Relaxed structures: P-4m2 InGaSb2(100) [zincblende (110)] on I-42d CuGaS2(110)

3 cells of InGaSb2(100) on 2 of CuGaS2(110), with [011] along [1-10]; the film is strained by −3.1% and −4.8% in the plane and +3.2% along its normal. The learned potential PET-MAD placed the film on the substrate, for up to three pairs of terminations. DFT then relaxed up to 6 Å on each side of the interface, with the rest of the substrate held and the rest of the film rigid, and the same atoms of each slab alone.

The strained slab of P-4m2 InGaSb2(100) [zincblende (110)] alone (15 Ga, 15 In and 30 Sb atoms), relaxed in r2SCAN+rVV10:
60
Lattice="4.3727 6.0972 0 -8.5019 6.0972 0 0 0 34.56" pbc="T T F"
Sb -0.851 2.228 6.634
Sb -5.061 8.326 6.634
Sb -0.77 8.326 6.634
In -7.21 6.782 7.374
In -2.919 6.782 7.374
In 1.373 6.782 7.374
Ga -0.82 3.223 9.112
Ga -5.031 9.32 9.112
Ga -0.739 9.32 9.112
Sb -2.959 4.735 9.22
Sb 1.333 4.735 9.22
Sb -2.878 10.833 9.22
Sb -0.835 1.95 11.468
In -7.197 6.321 11.506
In -2.905 6.321 11.506
In 1.386 6.321 11.506
Sb -5.046 8.047 11.468
Sb -0.754 8.047 11.468
Ga -0.814 3.27 13.783
Sb -2.952 4.748 13.784
Sb 1.34 4.748 13.784
Ga -5.025 9.367 13.783
Ga -0.733 9.367 13.783
Sb -2.871 10.846 13.784
Sb -0.837 1.918 16.076
In -7.2 6.304 16.079
In -2.908 6.304 16.079
In 1.383 6.304 16.079
Sb -5.047 8.015 16.076
Sb -0.756 8.015 16.076
Ga -0.814 3.27 18.371
Sb -2.952 4.748 18.372
Sb 1.34 4.748 18.372
Ga -5.025 9.367 18.371
Ga -0.733 9.367 18.371
Sb -2.871 10.846 18.372
Sb -0.837 1.918 20.664
In -7.2 6.304 20.667
In -2.908 6.304 20.667
In 1.383 6.304 20.667
Sb -5.047 8.015 20.664
Sb -0.756 8.015 20.664
Ga -0.814 3.27 22.959
Sb -2.952 4.748 22.96
Sb 1.34 4.748 22.96
Ga -5.025 9.367 22.959
Ga -0.733 9.367 22.959
Sb -2.871 10.846 22.96
Sb -0.829 1.865 25.177
Sb -5.039 7.963 25.177
Sb -0.748 7.963 25.177
In -7.191 6.203 25.383
In -2.9 6.203 25.383
In 1.392 6.203 25.383
Ga -5.101 3.719 27.009
Ga -0.809 3.719 27.009
Ga -5.02 9.816 27.009
Sb -2.952 4.909 27.918
Sb 1.34 4.909 27.918
Sb -2.871 11.007 27.918

The interface (24 Cu, 39 Ga, 15 In, 48 S and 30 Sb atoms), relaxed in r2SCAN+rVV10:
156
Lattice="4.3727 6.0972 0 -8.5019 6.0972 0 0 0 57.6" pbc="T T F"
S -3.189 2.337 6.77
S -5.254 8.434 6.77
S -7.486 5.406 7.094
S -1.048 5.406 7.094
Cu -1.369 3.237 7.623
Ga -5.573 6.471 7.615
Ga 0.864 6.471 7.615
Cu -3.434 9.334 7.623
Cu -6.149 8.968 8.791
Cu 0.289 8.968 8.791
S 0.088 2.283 9.002
S -4.242 5.25 8.97
S 2.195 5.25 8.97
Ga -2.126 6.092 8.967
Ga 4.312 6.092 8.967
S -1.976 8.38 9.002
S -3.174 2.287 10.836
Ga -1.013 3.061 10.846
Cu -5.294 6.093 10.831
Cu 1.143 6.093 10.831
S -5.239 8.384 10.836
Ga -3.078 9.158 10.846
S -7.455 5.346 10.853
S -1.018 5.346 10.853
Cu 0 0 12.722
S 0.029 2.285 12.724
Ga -4.251 3.049 12.722
Ga 2.186 3.049 12.722
S -4.22 5.337 12.72
S 2.218 5.337 12.72
Cu -2.065 6.097 12.722
S -2.035 8.382 12.724
S -3.187 2.288 14.6
Cu -1.032 3.049 14.598
S -1.003 5.334 14.596
Ga -5.283 6.097 14.598
Ga 1.154 6.097 14.598
S -5.252 8.385 14.6
Cu -3.097 9.146 14.598
S -3.067 11.431 14.596
Ga 0 0 16.474
S 0.031 2.288 16.472
Cu -4.251 3.049 16.474
Cu 2.186 3.049 16.474
S -4.221 5.334 16.475
S 2.216 5.334 16.475
Ga -2.065 6.097 16.474
S -2.033 8.385 16.472
Ga -1.032 3.049 18.349
Cu -5.283 6.097 18.349
Cu 1.154 6.097 18.349
S -5.254 8.382 18.348
S 1.183 8.382 18.348
Ga -3.097 9.146 18.349
S -7.438 5.337 18.351
S -1.001 5.337 18.351
Cu 0 0 20.225
S 0.029 2.285 20.227
Ga -4.251 3.049 20.225
Ga 2.186 3.049 20.225
S -4.22 5.337 20.223
S 2.218 5.337 20.223
Cu -2.065 6.097 20.225
S -2.035 8.382 20.227
S -3.187 2.288 22.103
Cu -1.032 3.049 22.101
S -1.003 5.334 22.099
Ga -5.283 6.097 22.101
Ga 1.154 6.097 22.101
S -5.252 8.385 22.103
Cu -3.097 9.146 22.101
S -3.067 11.431 22.099
Ga 0.003 0.069 23.945
Cu 2.117 3.055 23.938
S -2.002 8.374 23.908
S -0.038 2.336 24.035
Cu -4.211 3.024 24.041
S -4.192 5.311 23.984
S 2.238 5.333 23.98
Ga -2.047 6.091 23.972
Ga -3.225 9.204 25.645
S -7.351 5.381 25.748
S -0.932 5.308 25.838
S -5.348 8.396 25.826
Cu 1.246 6.038 25.921
Cu -5.138 6.126 25.934
S 1.156 8.316 25.947
Ga -1.081 3.008 25.996
Cu -2.348 6.299 27.261
S -2.259 8.54 27.516
Cu -4.13 12.18 27.525
S -4.18 5.19 27.799
S 2.303 5.18 27.751
S 0.041 2.291 27.895
Ga -0.012 8.982 27.868
Ga -6.066 8.951 28.001
Sb -7.013 5.644 29.693
Sb -2.918 6.355 29.863
Ga -0.386 7.603 29.861
Sb 1.668 6.003 30.031
Ga -5.277 7.628 29.962
Ga -0.424 1.21 30.237
In -2.948 4.489 32.017
In -2.79 10.492 32.149
Sb -0.749 2.818 32.286
In 1.516 4.351 32.313
Sb -4.899 8.716 32.344
Sb -0.634 8.737 32.263
Ga -0.699 1.376 34.524
Sb -7.099 5.917 34.493
Sb -2.791 5.891 34.466
Sb 1.519 5.99 34.538
Ga -4.931 7.368 34.593
Ga -0.652 7.413 34.551
Sb -0.699 2.683 36.818
In -2.838 4.394 36.821
In 1.454 4.394 36.821
Sb -4.909 8.78 36.818
Sb -0.618 8.78 36.818
In -2.757 10.491 36.821
Ga -0.721 1.331 39.113
Sb -7.086 5.95 39.114
Sb -2.794 5.95 39.114
Sb 1.498 5.95 39.114
Ga -4.931 7.428 39.113
Ga -0.64 7.428 39.113
Sb -0.699 2.683 41.406
In -2.838 4.394 41.409
In 1.454 4.394 41.409
Sb -4.909 8.78 41.406
Sb -0.618 8.78 41.406
In -2.757 10.491 41.409
Ga -0.721 1.331 43.701
Sb -7.086 5.95 43.702
Sb -2.794 5.95 43.702
Sb 1.498 5.95 43.702
Ga -4.931 7.428 43.701
Ga -0.64 7.428 43.701
Sb -0.699 2.683 45.994
In -2.838 4.394 45.997
In 1.454 4.394 45.997
Sb -4.909 8.78 45.994
Sb -0.618 8.78 45.994
In -2.757 10.491 45.997
Sb -7.085 5.995 48.266
Sb -2.794 5.995 48.266
Sb 1.498 5.995 48.266
Ga -0.722 1.404 48.355
Ga -4.932 7.501 48.355
Ga -0.641 7.501 48.355
In -2.845 3.932 50.083
In 1.447 3.932 50.083
In -2.763 10.029 50.083
Sb -0.701 2.405 50.84
Sb -4.911 8.502 50.84
Sb -0.62 8.502 50.84

The strained slab of P-4m2 InGaSb2(100) [zincblende (110)] alone (15 Ga, 15 In and 30 Sb atoms), relaxed in r2SCAN+rVV10:
60
Lattice="4.3727 6.0972 0 -8.5019 6.0972 0 0 0 34.56" pbc="T T F"
Sb -7.073 5.776 6.633
Sb -2.782 5.777 6.633
Sb 1.51 5.776 6.633
Ga -0.713 0.867 7.566
Ga -4.924 6.965 7.566
Ga -0.631 6.964 7.566
In -2.827 4.445 9.136
In 1.465 4.445 9.136
In -2.746 10.542 9.136
Sb -0.687 2.711 9.426
Sb -4.898 8.808 9.426
Sb -0.606 8.808 9.426
Sb -7.078 5.91 11.552
Sb -2.787 5.91 11.552
Sb 1.505 5.91 11.552
Ga -0.716 1.308 11.67
Ga -4.926 7.405 11.67
Ga -0.635 7.405 11.67
Sb -0.689 2.692 13.906
In -2.828 4.403 13.909
In 1.464 4.403 13.909
Sb -4.899 8.789 13.906
Sb -0.608 8.789 13.906
In -2.747 10.501 13.909
Ga -0.711 1.341 16.201
Sb -7.076 5.959 16.202
Sb -2.784 5.959 16.202
Sb 1.508 5.959 16.202
Ga -4.921 7.438 16.201
Ga -0.63 7.438 16.201
Sb -0.689 2.692 18.494
In -2.828 4.403 18.497
In 1.464 4.403 18.497
Sb -4.899 8.789 18.494
Sb -0.608 8.789 18.494
In -2.747 10.501 18.497
Ga -0.711 1.341 20.789
Sb -7.076 5.959 20.79
Sb -2.784 5.959 20.79
Sb 1.508 5.959 20.79
Ga -4.921 7.438 20.789
Ga -0.63 7.438 20.789
Sb -0.689 2.692 23.082
In -2.828 4.403 23.085
In 1.464 4.403 23.085
Sb -4.899 8.789 23.082
Sb -0.608 8.789 23.082
In -2.747 10.501 23.085
Ga -0.712 1.413 25.443
Sb -7.075 6.005 25.354
Sb -2.784 6.005 25.354
Sb 1.508 6.005 25.354
Ga -4.922 7.51 25.443
Ga -0.631 7.51 25.443
In -2.834 3.941 27.171
In 1.457 3.941 27.171
In -2.753 10.039 27.171
Sb -0.691 2.414 27.928
Sb -4.901 8.512 27.928
Sb -0.61 8.512 27.928
